Relaxed structures from a DFT study of an O vacancy near the interface of amorphous Al2O3 on amorphous InGa3Zn2O8

They can include metastable forms and reference structures, such as a clean host or a free molecule. Learned potentials proposed many of the starting structures, and made any amorphous part.

A reaction's end (Al52Ga30HIn10O157Zn20, charge +1), relaxed in r2SCAN:
270
Lattice="11 0 0 0 11 0 0 0 25.3497" pbc="T T T"
Ga 8.37 3.844 0.22
O 7.845 9.371 0.233
O 0.24 9.911 0.246
In 2.514 3.923 0.432
Zn 7.531 0.336 0.715
Zn 3.594 0.736 0.675
Ga 9.562 9.091 0.911
Ga 5.556 5.183 1.029
O 5.902 7.113 0.984
Ga 3.227 7.311 1.047
O 3.691 5.505 1.133
O 8.905 5.406 1.213
In 10.905 6.169 1.204
O 1.4 7.739 1.21
O 5.739 3.167 1.252
O 9.036 2.77 1.579
O 2.972 2.333 1.719
Zn 10.973 2.843 1.694
O 3.23 10.172 1.723
O 0.366 0.944 1.772
Zn 1.373 9.871 1.878
O 8.973 10.554 2.121
O 6.273 0.383 2.198
O 0.768 4.477 2.325
O 9.828 7.789 2.317
Ga 6.017 2.11 2.703
O 3.902 7.855 2.718
Zn 8.29 6.428 2.785
O 5.925 5.4 2.917
Ga 5.618 7.246 3.131
Ga 10.234 0.388 3.184
Zn 8.735 3.676 3.213
O 7.268 7.968 3.318
Ga 3.807 9.902 3.416
In 7.294 10.008 3.446
Ga 2.796 2.036 3.489
O 0.349 9.845 3.602
O 7.319 2.52 3.911
O 0.991 6.762 3.88
Ga 10.716 8.078 3.922
O 4.624 2.479 4.025
Zn 4.75 4.528 4.095
Ga 1.228 4.871 4.06
O 2.831 0.377 4.176
O 9.987 1.893 4.276
O 8.72 5.222 4.297
Zn 2.848 7.175 4.319
O 5.399 9.878 4.316
O 1.748 2.985 4.634
O 3.065 5.234 4.73
O 8.692 10.711 4.887
O 2.978 8.961 5.029
O 5.093 7.254 5.077
Zn 1.571 10.323 5.124
Ga 8.236 1.551 5.199
O 10.045 7.997 5.607
Ga 5.171 2.126 5.826
Zn 10.668 2.896 5.83
O 5.918 3.986 5.787
O 0.403 4.737 5.778
Ga 4.739 8.965 5.846
O 6.639 1.032 6.086
In 7.882 4.965 6.181
O 8.726 2.861 6.532
In 2.281 3.99 6.53
H 5.559 4.428 6.576
Zn 4.49 6.32 6.586
Zn 10.706 6.372 6.598
In 9.108 9.551 6.637
O 0.507 10.293 6.681
O 4.625 10.467 6.962
O 7.068 9.068 7.117
O 0.935 2.496 7.413
O 9.146 5.798 7.517
O 1.327 7.049 7.486
Ga 6.435 10.769 7.529
O 6.187 5.873 7.557
Zn 1.44 0.599 7.732
O 3.536 5.094 7.694
O 4.242 8.017 7.751
Ga 0.848 8.752 7.764
O 8.67 0.174 8.082
Ga 4.426 1.976 8.185
In 8.025 2.248 8.521
O 10.107 8.869 8.464
Ga 3.885 9.808 8.584
O 3.139 0.796 8.745
O 6.11 1.24 8.701
In 6.209 7.785 8.726
Zn 2.805 6.687 8.801
O 2.071 9.531 8.852
Ga 5.511 4.806 9.039
Ga 0.381 2.739 9.21
O 7.177 4.039 9.211
Zn 8.824 5.148 9.296
O 9.673 3.234 9.531
O 4.465 3.29 9.523
O 5.571 9.766 9.476
O 0.238 0.843 9.605
O 1.615 3.971 9.806
Ga 9.558 10.92 9.76
O 4.848 6.3 9.938
O 7.789 7.28 9.937
Ga 9.508 7.915 9.917
Zn 1.963 0.062 10.294
O 10.105 6.256 10.376
Zn 6.264 0.332 10.536
O 8.22 1.042 10.539
O 2.12 6.919 10.655
Ga 3.104 3.323 10.762
O 9.78 9.483 10.977
In 0.751 5.38 11.222
O 3.037 9.805 11.266
O 2.431 1.73 11.432
In 9.173 2.603 11.687
Zn 7.856 6.315 11.748
Ga 4.437 6.367 11.762
Ga 2.214 8.322 11.901
O 5.304 1.055 12.046
O 3.583 4.638 11.993
O 0.019 3.525 12.072
O 8.229 4.472 12.135
O 6.085 6.924 12.375
Zn 3.686 0.155 12.513
Ga 1.072 1.54 12.749
O 10.299 1.033 12.784
Ga 9.862 9.126 12.84
O 8.509 7.854 12.94
O 3.507 7.482 12.967
O 0.642 8.344 12.98
O 0.682 5.65 13.305
Ga 6.198 1.869 13.4
O 1.98 0.042 13.458
Ga 6.75 8.253 13.526
O 8.045 2.106 13.603
O 6.008 3.683 13.653
Zn 4.119 4.121 13.751
Al 7.846 4.101 13.822
O 6.575 10.05 13.757
Al 0.186 4.061 13.871
O 1.406 2.767 14.016
Al 0.731 7.082 14.276
O 9.726 10.025 14.437
Ga 9.462 0.939 14.569
O 9.548 4.018 14.585
O 7.519 5.62 14.775
Al 3.773 7.513 14.811
O 4.225 5.709 14.986
O 5.536 1.367 15.106
O 5.789 7.622 15.074
O 3.412 9.317 15.071
Al 2.04 10.479 15.109
O 2.124 6.834 15.269
O 10.361 7.292 15.327
Al 6.5 10.849 15.301
O 3.333 3.437 15.5
Al 5.899 5.795 15.608
Al 8.8 6.501 15.722
Al 1.533 2.51 15.798
O 0.864 4.301 15.816
Al 2.564 5.146 15.84
O 8.091 0.379 15.903
O 10.579 1.908 15.859
O 2.349 0.948 16.026
Al 9.986 9.005 15.954
O 0.725 9.662 16.019
O 8.298 8.224 16.076
Al 4.835 2.705 16.159
Al 9.856 3.564 16.372
O 5.867 4.134 16.465
O 5.783 9.814 16.508
Al 6.631 8.222 16.729
Al 4.115 9.37 16.717
O 9.051 5.189 16.925
O 8.162 2.879 16.954
O 4.117 7.655 17
O 6.742 6.383 17.168
Al 7.379 4.431 17.362
Al 8.056 1.216 17.47
O 2.659 5.309 17.589
O 4.401 1.957 17.655
O 1.644 2.58 17.747
O 2.98 10.202 17.653
Al 1.222 9.634 17.751
Al 2.778 1.032 17.904
Al 2.952 6.983 18.141
O 10.274 9.132 18.083
O 10.423 3.478 18.18
O 1.49 7.968 18.22
O 6.627 0.635 18.332
Al 1.302 4.341 18.352
O 9.457 0.821 18.48
Al 0.023 1.81 18.525
O 6.94 8.556 18.455
O 1.004 0.223 18.567
O 0.227 5.734 18.6
Al 9.561 5.067 18.944
Al 7.343 6.851 18.925
Al 10.85 7.448 18.944
O 7.598 4.796 19.084
O 9.092 6.878 19.068
Al 5.224 1.585 19.21
Al 9.54 10.248 19.341
Al 6.474 10.085 19.366
O 3.489 0.957 19.667
O 4.839 9.363 19.689
O 3.55 6.809 19.775
O 6.025 2.947 20.14
O 2.004 4.241 20.068
O 6.061 6.469 20.101
O 0.58 1.904 20.236
O 8.043 10.071 20.238
Al 1.098 0.153 20.467
Al 6.236 4.73 20.538
O 5.799 0.491 20.628
O 2.229 9.748 20.61
O 9.868 4.701 20.67
O 0.278 7.516 20.668
Al 4.999 7.843 20.669
Al 3.901 10.51 20.685
Al 3.03 5.512 20.829
O 10.545 10.328 20.756
Al 1.41 3.029 21.245
O 4.463 4.659 21.449
Al 6.632 1.852 21.491
Al 0.123 5.839 21.518
Al 1.823 8.151 21.538
O 6.318 8.571 21.703
O 1.87 6.247 21.927
O 3.683 8.133 21.932
Al 7.683 9.568 21.907
O 8.317 2.348 21.978
Al 8.953 4.226 22.148
O 7.261 4.894 22.054
O 1.105 0.408 22.27
O 2.788 2.442 22.253
O 0.507 3.972 22.391
O 4.019 10.908 22.511
Al 10.714 10.184 22.574
Al 4.208 3.409 22.686
O 9.187 9.062 22.712
O 9.864 6.036 22.754
O 7.179 0.079 22.887
O 5.702 2.485 22.864
Al 2.579 0.816 23.049
O 0.899 8.834 23.035
Al 8.504 1.345 23.457
Al 6.649 5.74 23.5
Al 9.312 7.473 23.527
Al 4.27 7.897 23.548
Al 5.464 10.756 23.578
O 5.091 6.396 23.669
O 10.025 0.493 23.857
O 9.328 3.784 23.941
Al 0.093 3.967 24.063
O 7.667 7.087 24.058
O 5.429 9.108 24.259
O 4.085 3.478 24.449
O 2.147 0.566 24.706
O 2.914 8.016 24.681
Al 5.758 2.607 24.787
Al 1.083 8.406 24.781
O 5.18 0.868 24.92
O 7.584 1.925 24.873
O 6.689 4.521 24.858
O 0.962 5.175 24.999
O 10.31 7.699 24.981
O 0.564 2.604 25.092
Al 6.668 8.139 25.118
Al 0.424 0.764 25.201

A reaction's end (Al52Ga30HIn10O157Zn20, charge +1), relaxed in HSE06:
270
Lattice="11 0 0 0 11 0 0 0 25.3497" pbc="T T T"
Ga 8.335 3.904 0.224
O 7.834 9.352 0.221
O 0.261 9.896 0.268
In 2.501 3.88 0.405
Zn 7.47 0.284 0.67
Zn 3.57 0.691 0.669
O 5.612 7.176 0.748
Ga 9.559 9.081 0.9
Ga 5.511 5.229 0.955
Ga 3.411 7.318 0.98
O 3.655 5.455 1.119
O 5.762 3.173 1.201
O 8.927 5.453 1.161
In 10.942 6.187 1.2
O 1.487 7.709 1.166
O 8.905 2.83 1.639
Zn 10.859 2.868 1.639
O 0.315 0.994 1.728
O 2.96 2.31 1.711
O 3.253 10.155 1.775
Zn 1.425 9.67 1.87
O 8.954 10.522 2.137
O 6.267 0.34 2.209
O 0.695 4.462 2.317
O 9.837 7.79 2.302
Ga 5.994 2.076 2.595
O 3.903 7.82 2.75
O 5.926 5.476 2.81
Zn 8.28 6.396 2.76
Ga 10.269 0.364 3.11
O 7.224 7.965 3.131
Zn 8.625 3.653 3.301
Ga 5.58 7.267 3.31
Ga 2.793 2.021 3.489
Ga 3.832 9.896 3.472
In 7.284 9.973 3.462
O 0.362 9.834 3.578
O 4.631 2.534 3.902
O 0.918 6.753 3.851
Ga 10.669 8.089 3.93
O 7.203 2.389 4.02
Zn 4.701 4.586 3.955
Ga 1.196 4.857 4.024
O 2.86 0.374 4.198
O 9.976 1.815 4.275
O 8.606 5.212 4.32
Zn 2.765 7.164 4.282
O 5.412 9.737 4.378
O 1.753 2.976 4.637
O 3.02 5.237 4.65
O 8.643 10.616 4.943
O 2.952 8.922 5.031
Zn 1.569 10.319 5.114
O 5.117 7.183 5.159
Ga 8.348 1.433 5.252
Ga 5.742 2.433 5.42
O 9.991 8.003 5.603
O 5.854 4.231 5.696
O 0.378 4.735 5.734
Zn 10.661 2.901 5.847
Ga 4.628 8.839 5.949
O 6.678 1.071 6.159
In 7.782 4.989 6.237
O 8.732 2.822 6.511
In 2.24 4.04 6.497
Zn 4.768 5.884 6.488
Zn 10.69 6.383 6.581
In 9.119 9.542 6.721
O 0.541 10.277 6.693
H 4.324 2.422 6.82
O 4.562 10.429 6.975
O 7.103 9.127 7.238
O 0.96 2.513 7.427
O 9.171 5.711 7.492
O 1.325 7.047 7.457
Ga 6.322 10.766 7.484
O 3.514 5.05 7.674
O 6.292 5.954 7.699
Zn 1.438 0.593 7.773
O 4.234 8.016 7.788
Ga 0.87 8.742 7.784
O 8.863 0.224 8.119
Ga 4.486 1.958 8.38
In 8.091 2.203 8.525
O 10.131 8.793 8.462
Ga 3.872 9.773 8.626
O 6.15 1.205 8.712
Zn 2.859 6.67 8.724
O 3.155 0.809 8.784
In 6.193 7.813 8.789
O 2.056 9.569 8.872
Ga 5.598 4.819 9.083
Ga 0.425 2.751 9.232
O 7.224 3.98 9.181
Zn 8.875 5.113 9.284
O 9.71 3.212 9.546
O 5.529 9.761 9.539
O 4.513 3.329 9.597
O 0.302 0.874 9.662
Ga 9.624 10.961 9.826
O 1.639 3.981 9.851
Ga 9.509 7.918 9.941
O 4.877 6.282 9.98
O 7.79 7.325 9.986
Zn 2.015 0.096 10.346
O 10.095 6.252 10.394
Zn 6.315 0.288 10.578
O 8.251 1.043 10.575
O 2.122 6.923 10.631
Ga 3.119 3.36 10.816
O 9.82 9.489 10.99
In 0.754 5.408 11.232
O 3.038 9.798 11.302
O 2.471 1.759 11.485
In 9.196 2.622 11.711
Zn 7.869 6.329 11.771
Ga 4.462 6.37 11.794
Ga 2.224 8.298 11.899
O 3.611 4.656 12.039
O 5.344 1.031 12.077
O 0.02 3.563 12.084
O 8.221 4.468 12.149
O 6.099 6.934 12.413
Zn 3.731 0.115 12.556
O 10.334 1.063 12.805
Ga 1.113 1.538 12.793
Ga 9.886 9.12 12.857
O 3.512 7.478 12.984
O 8.521 7.872 12.96
O 0.657 8.338 12.99
O 0.696 5.661 13.316
Ga 6.225 1.861 13.428
O 2.017 0.052 13.498
O 8.069 2.105 13.615
Ga 6.766 8.257 13.557
O 6.03 3.67 13.683
Zn 4.151 4.129 13.786
Al 7.856 4.103 13.839
O 6.576 10.049 13.791
Al 0.19 4.074 13.872
O 1.41 2.791 14.036
Al 0.742 7.084 14.29
O 9.741 10.037 14.442
Ga 9.476 0.951 14.579
O 9.558 4.031 14.596
O 7.529 5.622 14.794
Al 3.779 7.513 14.836
O 4.237 5.716 15.012
O 5.55 1.369 15.128
O 5.803 7.624 15.1
O 3.429 9.318 15.091
Al 2.061 10.483 15.146
O 2.132 6.83 15.283
O 10.364 7.3 15.33
Al 6.509 10.849 15.332
O 3.345 3.444 15.519
Al 5.91 5.802 15.628
Al 8.806 6.508 15.739
Al 1.531 2.524 15.816
O 0.871 4.308 15.843
O 8.101 0.387 15.913
O 10.586 1.921 15.868
Al 2.572 5.146 15.857
O 2.349 0.966 16.043
Al 9.996 9.011 15.953
O 0.732 9.664 16.029
O 8.312 8.231 16.091
Al 4.845 2.71 16.177
Al 9.868 3.572 16.379
O 5.877 4.139 16.481
O 5.791 9.809 16.531
Al 6.646 8.223 16.746
Al 4.125 9.364 16.741
O 9.062 5.194 16.933
O 8.176 2.886 16.96
O 4.11 7.65 17.006
O 6.76 6.385 17.176
Al 7.394 4.436 17.363
Al 8.061 1.224 17.477
O 2.655 5.31 17.602
O 2.969 10.209 17.639
O 4.407 1.958 17.667
O 1.646 2.586 17.759
Al 1.22 9.638 17.762
Al 2.782 1.039 17.91
Al 2.942 6.983 18.142
O 10.282 9.138 18.088
O 10.433 3.49 18.185
O 1.489 7.975 18.232
O 6.637 0.633 18.336
Al 1.288 4.348 18.347
O 9.468 0.834 18.474
Al 0.03 1.819 18.521
O 6.936 8.543 18.473
O 1.001 0.229 18.572
O 0.224 5.747 18.598
Al 9.564 5.08 18.945
Al 7.346 6.841 18.935
Al 10.847 7.455 18.948
O 7.604 4.799 19.083
O 9.094 6.883 19.071
Al 5.235 1.568 19.214
Al 9.554 10.265 19.332
Al 6.474 10.076 19.384
O 4.818 9.371 19.646
O 3.497 0.95 19.664
O 3.555 6.803 19.767
O 6.051 2.929 20.137
O 1.978 4.254 20.07
O 6.057 6.453 20.097
O 0.575 1.909 20.236
O 8.061 10.093 20.219
Al 1.082 0.163 20.467
Al 6.236 4.714 20.528
O 5.811 0.479 20.627
Al 4.999 7.846 20.627
O 2.2 9.758 20.592
O 9.869 4.715 20.669
O 0.272 7.517 20.67
Al 3.875 10.488 20.668
Al 3.031 5.508 20.819
O 10.538 10.334 20.758
Al 1.39 3.043 21.241
O 4.454 4.616 21.405
Al 6.656 1.837 21.482
Al 0.124 5.845 21.515
Al 1.815 8.16 21.521
O 6.331 8.609 21.609
O 1.877 6.256 21.915
O 3.676 8.192 21.876
Al 7.695 9.585 21.88
O 8.332 2.355 21.98
O 7.268 4.883 22.038
Al 8.961 4.228 22.144
O 1.088 0.412 22.267
O 2.762 2.454 22.251
O 0.479 3.977 22.389
O 3.999 10.938 22.482
Al 10.711 10.182 22.573
Al 4.207 3.391 22.659
O 9.181 9.063 22.706
O 5.697 2.455 22.849
O 9.864 6.037 22.758
O 7.191 0.1 22.858
Al 2.56 0.827 23.033
O 0.899 8.836 23.027
Al 6.642 5.762 23.448
Al 8.516 1.36 23.459
O 5.08 6.407 23.47
Al 9.313 7.478 23.527
Al 4.279 7.92 23.478
Al 5.459 10.803 23.515
O 10.02 0.48 23.866
O 9.307 3.785 23.953
O 7.652 7.103 24.036
Al 0.072 3.974 24.06
O 5.444 9.146 24.149
O 4.087 3.465 24.424
O 2.951 8.031 24.638
O 2.142 0.571 24.691
Al 5.751 2.59 24.758
O 6.668 4.576 24.838
Al 1.115 8.393 24.763
O 5.179 0.85 24.915
O 7.575 1.914 24.867
O 0.959 5.151 25.003
O 10.325 7.707 24.972
O 0.539 2.601 25.075
Al 6.628 8.172 25.052
Al 0.425 0.752 25.206

A reaction's end (Al52Ga30HIn10O157Zn20, charge +1), relaxed in HSE06:
270
Lattice="11 0 0 0 11 0 0 0 25.3497" pbc="T T T"
Ga 8.372 3.909 0.199
O 7.815 9.36 0.259
O 0.292 9.907 0.284
In 2.524 3.89 0.398
Zn 7.279 0.276 0.579
Zn 3.611 0.685 0.684
O 5.614 7.16 0.745
Ga 9.571 9.115 0.909
Ga 5.524 5.203 0.971
Ga 3.442 7.322 1.001
O 3.669 5.456 1.128
O 8.919 5.48 1.136
O 5.76 3.159 1.228
In 10.945 6.199 1.181
O 1.509 7.713 1.181
O 9.027 2.857 1.566
Zn 10.952 2.888 1.629
O 0.374 1.006 1.739
O 2.977 2.312 1.7
O 3.288 10.18 1.834
Zn 1.463 9.667 1.89
O 6.231 0.35 2.213
O 9.008 10.517 2.157
O 0.723 4.51 2.313
O 9.848 7.796 2.304
Ga 6.004 2.096 2.68
O 5.934 5.456 2.823
Zn 8.299 6.419 2.752
O 3.938 7.841 2.781
Ga 10.312 0.386 3.112
O 7.205 7.961 3.131
Zn 8.664 3.701 3.205
Ga 5.585 7.22 3.343
In 7.316 9.965 3.366
Ga 2.793 2.012 3.473
Ga 3.876 9.928 3.536
O 0.388 9.832 3.593
O 7.332 2.455 3.87
Zn 4.722 4.519 3.948
O 0.946 6.785 3.916
Ga 10.678 8.098 3.932
O 4.609 2.497 3.971
Ga 1.221 4.88 4.028
O 2.867 0.389 4.249
O 9.982 1.764 4.323
O 8.627 5.225 4.295
Zn 2.797 7.19 4.332
O 5.477 9.89 4.467
O 1.752 2.993 4.595
O 3.049 5.252 4.639
O 8.508 10.636 4.97
O 3.044 8.944 5.085
Zn 1.592 10.285 5.134
Ga 8.217 1.476 5.153
O 5.175 7.203 5.201
H 5.995 0.254 5.377
O 9.94 7.995 5.586
O 5.793 4.173 5.678
O 0.352 4.708 5.718
Ga 5.123 2.433 5.831
Zn 10.588 2.888 5.83
O 6.405 0.984 5.919
Ga 4.755 8.856 6.017
In 7.716 4.903 6.16
O 8.594 2.742 6.521
In 2.212 3.981 6.487
Zn 4.729 5.829 6.46
Zn 10.624 6.343 6.548
In 8.971 9.473 6.659
O 0.486 10.292 6.663
O 4.64 10.432 7.047
O 6.969 8.982 7.175
O 0.883 2.497 7.397
O 9.093 5.644 7.43
O 1.185 7.087 7.482
O 3.398 5.112 7.64
Zn 1.41 0.599 7.72
O 6.228 5.853 7.71
Ga 0.766 8.789 7.779
Ga 6.394 10.645 7.812
O 4.196 8.027 7.871
O 8.492 0.104 8.116
Ga 4.391 1.991 8.161
O 10.024 8.928 8.495
In 8.021 2.247 8.563
Ga 3.832 9.794 8.636
O 3.108 0.818 8.736
O 6.092 1.299 8.668
Zn 2.756 6.7 8.68
In 6.132 7.705 8.804
O 2.002 9.57 8.855
Ga 5.562 4.762 9.121
Ga 0.369 2.726 9.204
O 7.202 3.992 9.344
Zn 8.82 5.148 9.258
O 9.671 3.217 9.531
O 4.43 3.299 9.508
O 5.6 9.832 9.504
O 0.184 0.827 9.573
O 1.587 3.946 9.832
Ga 9.522 10.886 9.751
O 4.885 6.248 10.009
O 7.769 7.283 9.975
Ga 9.475 7.921 9.951
Zn 1.933 0.084 10.294
O 10.112 6.261 10.317
Zn 6.272 0.417 10.59
O 8.225 1.052 10.551
O 2.112 6.909 10.622
Ga 3.085 3.324 10.768
O 9.753 9.482 11.003
In 0.732 5.392 11.207
O 3.022 9.799 11.247
O 2.404 1.724 11.438
In 9.173 2.624 11.7
Ga 4.424 6.348 11.799
Zn 7.812 6.313 11.779
Ga 2.207 8.298 11.873
O 3.588 4.614 12.014
O 5.293 1.078 12.094
O -0.001 3.554 12.078
O 8.226 4.478 12.168
O 6.06 6.94 12.42
Zn 3.681 0.129 12.511
O 10.304 1.064 12.808
Ga 1.081 1.532 12.786
Ga 9.857 9.112 12.862
O 3.481 7.476 12.975
O 8.494 7.86 12.961
O 0.637 8.338 12.967
O 0.682 5.656 13.295
Ga 6.203 1.876 13.448
O 1.992 0.041 13.485
O 8.048 2.108 13.613
Ga 6.744 8.263 13.557
O 6.016 3.684 13.695
Zn 4.127 4.119 13.773
Al 7.851 4.102 13.848
O 6.566 10.058 13.79
Al 0.18 4.071 13.863
O 1.405 2.786 14.024
Al 0.734 7.081 14.268
O 9.731 10.034 14.444
Ga 9.463 0.952 14.58
O 9.553 4.028 14.6
O 7.522 5.62 14.802
Al 3.763 7.512 14.831
O 4.227 5.715 15
O 5.542 1.373 15.142
O 5.796 7.624 15.102
O 3.421 9.317 15.085
Al 2.054 10.482 15.137
O 2.117 6.827 15.271
O 10.358 7.3 15.313
Al 6.502 10.852 15.335
O 3.336 3.444 15.516
Al 5.899 5.802 15.627
Al 8.804 6.507 15.735
Al 1.527 2.522 15.807
O 0.866 4.306 15.832
O 8.094 0.392 15.913
O 10.582 1.92 15.865
Al 2.562 5.147 15.85
Al 9.996 9.007 15.949
O 2.346 0.963 16.035
O 0.729 9.663 16.028
O 8.313 8.229 16.097
Al 4.837 2.718 16.184
Al 9.868 3.574 16.38
O 5.868 4.144 16.489
O 5.788 9.806 16.531
Al 6.646 8.222 16.748
Al 4.121 9.363 16.734
O 9.064 5.199 16.935
O 8.173 2.891 16.962
O 4.099 7.648 16.997
O 6.754 6.386 17.179
Al 7.392 4.443 17.363
Al 8.061 1.228 17.479
O 2.652 5.312 17.595
O 2.969 10.209 17.636
O 4.404 1.961 17.672
O 1.645 2.585 17.754
Al 1.219 9.637 17.761
Al 2.781 1.038 17.908
Al 2.942 6.981 18.143
O 10.288 9.139 18.095
O 10.435 3.492 18.186
O 1.492 7.975 18.236
O 6.637 0.633 18.337
Al 1.292 4.348 18.349
O 9.47 0.838 18.474
Al 0.034 1.821 18.522
O 6.937 8.544 18.475
O 1.003 0.229 18.573
O 0.229 5.747 18.605
Al 9.568 5.082 18.946
Al 7.35 6.843 18.938
Al 10.851 7.456 18.956
O 7.607 4.802 19.085
O 9.098 6.884 19.075
Al 5.237 1.568 19.216
Al 9.564 10.271 19.334
Al 6.479 10.076 19.389
O 4.821 9.371 19.646
O 3.499 0.947 19.666
O 3.568 6.802 19.764
O 6.057 2.928 20.138
O 2 4.253 20.062
O 6.069 6.458 20.109
O 0.585 1.913 20.236
O 8.07 10.095 20.217
Al 1.091 0.166 20.469
Al 6.243 4.715 20.53
O 5.819 0.478 20.63
Al 5.007 7.85 20.631
O 2.204 9.756 20.595
O 9.875 4.718 20.672
O 0.276 7.519 20.678
Al 3.877 10.485 20.667
Al 3.044 5.509 20.818
O 10.544 10.342 20.765
Al 1.414 3.043 21.234
O 4.465 4.615 21.407
Al 6.668 1.836 21.481
Al 0.135 5.843 21.522
Al 1.821 8.161 21.526
O 6.338 8.627 21.609
O 1.891 6.262 21.911
O 3.685 8.195 21.881
Al 7.713 9.588 21.879
O 8.344 2.353 21.972
O 7.276 4.88 22.043
Al 8.965 4.22 22.136
O 1.103 0.416 22.27
O 2.779 2.451 22.251
O 0.513 3.992 22.376
O 4.01 10.937 22.48
Al 10.725 10.188 22.581
Al 4.224 3.386 22.658
O 9.194 9.065 22.712
O 9.88 6.04 22.768
O 7.213 0.101 22.86
O 5.707 2.445 22.85
Al 2.575 0.826 23.037
O 0.915 8.841 23.036
Al 8.543 1.375 23.464
Al 6.652 5.76 23.454
O 5.091 6.406 23.463
Al 9.327 7.481 23.533
Al 4.287 7.918 23.483
Al 5.477 10.793 23.491
O 10.043 0.484 23.872
O 9.338 3.766 23.928
Al 0.102 3.969 24.045
O 7.663 7.104 24.041
O 5.459 9.143 24.149
O 4.107 3.457 24.424
O 2.184 0.552 24.699
O 2.971 8.039 24.655
Al 5.776 2.604 24.769
O 6.679 4.562 24.838
Al 1.137 8.408 24.776
O 5.242 0.825 24.924
O 7.585 1.936 24.856
O 0.601 2.599 25.05
O 0.969 5.156 24.995
O 10.334 7.731 24.979
Al 6.635 8.163 25.06
Al 0.464 0.753 25.215
